Relaxed structures from a DFT study of the aqueous cleavage of the Si-Si bond of Si(SiH3)2(OH)-SiH3 (a cluster model of silicon) by HF with HCl; 3 further explicit waters, its parts already together

They can include metastable forms and fragments. Learned potentials proposed many of the starting structures.

The reactants' complex (1 Cl, 1 F, 18 H, 4 O and 4 Si atoms, singlet), relaxed in B3LYP-D4 in a continuum of water:
28
pbc="F F F"
O -0.71 -0.043 -0.702
Si -0.941 -1.357 0.336
Si -0.138 -3.227 -0.834
Si 0.266 -1.089 2.34
Si -3.231 -1.603 0.818
F 3.048 0.899 -0.119
Cl -1.055 2.798 0.318
O 1.792 2.247 1.4
O 0.626 3.037 -2.325
O 1.362 0.625 -2.059
H -0.922 0.867 -0.353
H -0.291 -4.435 0.019
H -0.899 -3.428 -2.095
H 1.301 -3.053 -1.169
H 0.028 -2.286 3.19
H 1.724 -0.974 2.077
H -0.184 0.116 3.084
H -3.754 -0.403 1.524
H -3.423 -2.791 1.693
H -4.015 -1.796 -0.431
H 2.09 0.675 -1.372
H 0.065 3.209 -3.099
H 2.501 1.499 0.546
H 2.213 3.115 1.518
H 0.877 2.436 1.057
H 0.025 3.1 -1.543
H 1.096 1.611 -2.26
H 0.55 0.249 -1.561

The products' complex (1 Cl, 1 F, 18 H, 4 O and 4 Si atoms, singlet), relaxed in B3LYP-D4 in a continuum of water:
28
pbc="F F F"
O 1.025 -1.3 0.856
Si 1.652 -1.274 -0.673
Si 3.015 0.622 -1.032
Si -0.083 -1.749 -2.192
Si -0.759 2.217 -1.002
F 2.673 -2.556 -0.793
Cl 2.314 0.547 2.798
O -0.732 1.034 3.164
O -1.374 -1.053 1.863
O -3.309 -0.658 0.212
H 1.488 -0.734 1.551
H 4.305 0.453 -0.316
H 3.288 0.73 -2.49
H 2.348 1.865 -0.578
H -1.165 -0.737 -2.096
H 0.459 -1.749 -3.575
H -0.647 -3.09 -1.885
H -2.214 2.191 -1.288
H -0.008 1.881 -2.236
H -0.365 3.569 -0.534
H -1.195 -0.177 2.39
H -3.018 -0.521 -0.705
H 0.257 0.985 3.086
H -0.984 1.849 2.7
H -2.119 -0.893 1.179
H -0.444 1.219 0.045
H -0.511 -1.24 1.376
H -3.894 -1.432 0.175

An intermediate (1 Cl, 1 F, 18 H, 4 O and 4 Si atoms, singlet), relaxed in B3LYP-D4 in a continuum of water:
28
pbc="F F F"
O -0.55 0.711 0.974
Si -1.133 -0.434 -0.216
Si -3.118 -0.018 -1.42
Si 0.266 -2.192 -0.921
Si -2.229 -1.817 1.482
F -0.296 0.729 -1.376
Cl 3.187 2.341 2.366
O 3.368 0.167 0.339
O 2.265 1.016 -1.653
O 0.736 2.761 0.728
H -0.766 0.552 1.905
H -3.642 1.326 -1.034
H -4.191 -1.004 -1.113
H -2.938 -0.003 -2.899
H 1.429 -2.288 0.013
H -0.449 -3.497 -0.849
H 0.829 -2.061 -2.295
H -3.298 -1.123 2.273
H -2.915 -2.973 0.827
H -1.332 -2.425 2.519
H 1.564 2.671 1.311
H 2.839 0.538 -0.589
H 3.318 0.881 1.059
H 0.135 1.827 0.822
H 1.275 0.922 -1.577
H 2.53 0.504 -2.434
H 2.901 -0.618 0.679
H 0.217 3.507 1.079
